Relaxed structures: R-3m AgScO2(11-20) on P63/mmc MoTe2(0001)

2 cells of AgScO2(11-20) on 6 of MoTe2(0001), with [2-201] along [11-20]; the film is strained by −0.8% and −4.0% in the plane and +1.8% along its normal. The learned potential PET-MAD placed the film on the substrate, for up to three pairs of terminations. DFT then relaxed up to 6 Å on each side of the interface, with the rest of the substrate held and the rest of the film rigid, and the same atoms of each slab alone.

The interface (24 Ag, 24 Mo, 48 O, 24 Sc and 48 Te atoms), relaxed in r2SCAN+rVV10:
168
Lattice="-7.0916 0 0 1.7729 -9.2123 0 0 0 60.48" pbc="T T F"
Te -3.551 -8.189 7.451
Te -0.005 -8.189 7.451
Te -5.324 -5.118 7.451
Te -1.778 -5.118 7.451
Te -3.551 -2.047 7.451
Te -0.005 -2.047 7.451
Mo -5.326 -7.164 9.24
Mo -1.78 -7.164 9.24
Mo -3.553 -4.094 9.24
Mo -0.007 -4.094 9.24
Mo -5.326 -1.023 9.24
Mo -1.78 -1.023 9.24
Te -3.552 -8.189 11.034
Te -0.006 -8.189 11.034
Te -5.325 -5.118 11.034
Te -1.779 -5.118 11.034
Te -3.552 -2.047 11.034
Te -0.006 -2.047 11.034
Te -5.319 -7.165 14.512
Te -1.773 -7.165 14.512
Te -3.546 -4.094 14.512
Te 0 -4.094 14.512
Te -5.319 -1.024 14.512
Te -1.773 -1.024 14.512
Mo -3.546 -8.189 16.307
Mo 0 -8.189 16.307
Mo -5.319 -5.118 16.307
Mo -1.773 -5.118 16.307
Mo -3.546 -2.047 16.307
Mo 0 -2.047 16.307
Te -5.319 -7.165 18.102
Te -1.773 -7.165 18.102
Te -3.546 -4.094 18.102
Te 0 -4.094 18.102
Te -5.319 -1.024 18.102
Te -1.773 -1.024 18.102
Te -3.546 -8.189 21.631
Te 0 -8.189 21.631
Te -5.319 -5.118 21.631
Te -1.773 -5.118 21.631
Te -3.546 -2.047 21.631
Te 0 -2.047 21.631
Mo -5.319 -7.165 23.427
Mo -1.773 -7.165 23.427
Mo -3.546 -4.094 23.427
Mo 0 -4.094 23.427
Mo -5.319 -1.024 23.427
Mo -1.773 -1.024 23.427
Te -3.546 -8.189 25.222
Te 0 -8.189 25.222
Te -5.319 -5.118 25.222
Te -1.773 -5.118 25.222
Te -3.546 -2.047 25.222
Te 0 -2.047 25.222
Te -5.324 -7.157 28.693
Te -1.759 -7.149 28.719
Te -3.522 -4.076 28.708
Te 0.01 -4.073 28.719
Te -5.301 -1.025 28.701
Te -1.759 -1.009 28.726
Mo -3.555 -8.188 30.476
Mo 0.013 -8.177 30.519
Mo -5.294 -5.108 30.483
Mo -1.766 -5.097 30.519
Mo -3.535 -2.037 30.516
Mo 0.026 -2.02 30.513
Te -1.798 -7.167 32.269
Te -5.3 -7.146 32.285
Te -3.542 -4.087 32.305
Te 0.04 -4.084 32.28
Te -5.296 -0.989 32.309
Te -1.758 -1.011 32.328
O -4.111 -8.67 35.229
O -0.625 -6.787 35.335
O -1.527 -4.068 35.298
O -5.132 -2.201 35.258
Sc -2.375 -7.722 35.364
Ag 1.162 -7.75 35.395
Ag -3.317 -3.106 35.393
Sc 0.221 -3.145 35.361
Sc -5.524 -0.817 36.731
O -1.957 -8.988 36.85
O -2.882 -6.472 36.834
Sc -1.095 -5.419 36.783
O -0.223 -1.861 36.832
Ag -4.637 -5.423 36.916
O 0.698 -4.375 36.853
Ag -1.976 -0.817 36.913
O -4.209 -8.77 38.445
Sc -2.43 -7.725 38.494
Ag 1.119 -7.723 38.475
O -0.649 -6.679 38.475
O -1.548 -4.155 38.468
Ag -3.315 -3.111 38.477
Sc 0.234 -3.107 38.494
O -5.079 -2.065 38.454
O -1.975 -8.981 40.089
O -2.888 -6.46 40.085
Ag -4.646 -5.415 40.097
Sc -1.101 -5.415 40.078
O 0.687 -4.371 40.088
O -0.226 -1.85 40.087
Sc -5.534 -0.808 40.07
Ag -1.986 -0.808 40.099
O -4.208 -8.749 41.708
Sc -2.43 -7.718 41.708
Ag 1.117 -7.714 41.709
O -0.655 -6.686 41.709
O -1.549 -4.143 41.708
Ag -3.316 -3.108 41.709
Sc 0.229 -3.112 41.708
O -5.087 -2.08 41.709
O -1.985 -8.989 43.336
O -2.879 -6.446 43.335
Ag -4.645 -5.411 43.337
Sc -1.1 -5.415 43.336
O 0.675 -4.383 43.336
O -0.219 -1.84 43.335
Sc -5.533 -0.809 43.336
Ag -1.986 -0.805 43.337
O -4.208 -8.749 44.963
Sc -2.43 -7.718 44.964
Ag 1.117 -7.714 44.964
O -0.655 -6.686 44.964
O -1.549 -4.143 44.963
Ag -3.316 -3.108 44.964
Sc 0.229 -3.112 44.964
O -5.087 -2.08 44.964
O -1.985 -8.989 46.592
O -2.879 -6.446 46.591
Ag -4.645 -5.411 46.592
Sc -1.1 -5.415 46.591
O 0.675 -4.383 46.592
O -0.219 -1.84 46.591
Sc -5.533 -0.809 46.591
Ag -1.986 -0.805 46.592
O -4.208 -8.749 48.219
Sc -2.43 -7.718 48.219
Ag 1.117 -7.714 48.22
O -0.655 -6.686 48.219
O -1.549 -4.143 48.219
Ag -3.316 -3.108 48.22
Sc 0.229 -3.112 48.219
O -5.087 -2.08 48.219
O -1.986 -8.973 49.836
O -2.878 -6.462 49.835
Ag -4.647 -5.414 49.804
Sc -1.102 -5.415 49.8
O 0.673 -4.367 49.836
O -0.219 -1.856 49.835
Sc -5.534 -0.809 49.8
Ag -1.988 -0.808 49.804
Ag 1.115 -7.72 51.361
Ag -3.318 -3.114 51.361
O -4.217 -8.764 51.455
O -0.645 -6.674 51.451
O -1.558 -4.157 51.455
O -5.078 -2.067 51.451
Sc -2.431 -7.718 51.554
Sc 0.229 -3.112 51.554
Ag -4.643 -5.409 52.907
Sc -1.098 -5.418 52.925
Sc -5.53 -0.811 52.925
Ag -1.984 -0.803 52.907
O -2.023 -9.088 53.041
O -2.838 -6.348 53.04
O 0.636 -4.482 53.041
O -0.179 -1.742 53.04

The strained slab of R-3m AgScO2(11-20) alone (24 Ag, 48 O and 24 Sc atoms), relaxed in r2SCAN+rVV10:
96
Lattice="-7.0916 0 0 1.7729 -9.2123 0 0 0 32" pbc="T T F"
O -4.165 -8.645 7.111
O -0.691 -6.791 7.111
O -1.506 -4.039 7.111
O -5.123 -2.185 7.111
Sc -2.428 -7.719 7.229
Ag 1.118 -7.717 7.232
Ag -3.314 -3.111 7.232
Sc 0.232 -3.113 7.229
Sc -1.099 -5.415 8.591
Sc -5.531 -0.809 8.591
O -1.971 -8.977 8.699
O -2.886 -6.46 8.699
O 0.689 -4.371 8.699
O -0.226 -1.854 8.699
Ag -4.645 -5.416 8.789
Ag -1.985 -0.81 8.789
O -4.209 -8.765 10.308
Sc -2.429 -7.718 10.349
Ag 1.117 -7.718 10.335
O -0.648 -6.672 10.308
O -1.549 -4.159 10.308
Ag -3.315 -3.112 10.335
Sc 0.231 -3.112 10.349
O -5.08 -2.066 10.308
O -1.972 -8.979 11.94
O -2.884 -6.458 11.94
Sc -1.099 -5.415 11.92
O 0.688 -4.373 11.94
O -0.225 -1.852 11.94
Sc -5.531 -0.809 11.92
Ag -4.644 -5.415 11.956
Ag -1.984 -0.809 11.956
O -4.205 -8.749 13.557
Sc -2.427 -7.719 13.558
Ag 1.12 -7.715 13.559
O -0.652 -6.687 13.558
O -1.546 -4.143 13.557
Ag -3.312 -3.109 13.559
Sc 0.233 -3.113 13.558
O -5.084 -2.081 13.558
O -1.981 -8.99 15.186
O -2.875 -6.446 15.185
Ag -4.642 -5.412 15.187
Sc -1.097 -5.416 15.186
O 0.678 -4.384 15.186
O -0.216 -1.84 15.185
Sc -5.529 -0.81 15.186
Ag -1.983 -0.806 15.187
O -4.205 -8.749 16.813
Sc -2.427 -7.719 16.813
Ag 1.12 -7.715 16.814
O -0.652 -6.687 16.814
O -1.546 -4.143 16.813
Ag -3.312 -3.109 16.814
Sc 0.233 -3.113 16.813
O -5.084 -2.081 16.814
O -1.981 -8.99 18.442
O -2.875 -6.446 18.441
Ag -4.642 -5.412 18.442
Sc -1.097 -5.416 18.441
O 0.678 -4.384 18.442
O -0.216 -1.84 18.441
Sc -5.529 -0.81 18.441
Ag -1.983 -0.806 18.442
O -4.205 -8.749 20.068
Sc -2.427 -7.719 20.069
Ag 1.12 -7.715 20.07
O -0.652 -6.687 20.069
O -1.546 -4.143 20.068
Ag -3.312 -3.109 20.07
Sc 0.233 -3.113 20.069
O -5.084 -2.081 20.069
O -1.983 -8.974 21.685
O -2.875 -6.463 21.685
Ag -4.644 -5.415 21.654
Sc -1.098 -5.415 21.65
O 0.676 -4.367 21.685
O -0.215 -1.856 21.685
Sc -5.531 -0.809 21.65
Ag -1.984 -0.809 21.654
Ag 1.118 -7.72 23.211
Ag -3.314 -3.114 23.211
O -4.214 -8.764 23.305
O -0.642 -6.674 23.301
O -1.555 -4.158 23.305
O -5.074 -2.068 23.301
Sc -2.427 -7.719 23.404
Sc 0.232 -3.113 23.404
Ag -4.64 -5.41 24.756
Sc -1.095 -5.418 24.775
Sc -5.527 -0.812 24.775
Ag -1.981 -0.804 24.756
O -2.02 -9.088 24.891
O -2.835 -6.348 24.889
O 0.639 -4.482 24.891
O -0.175 -1.742 24.889
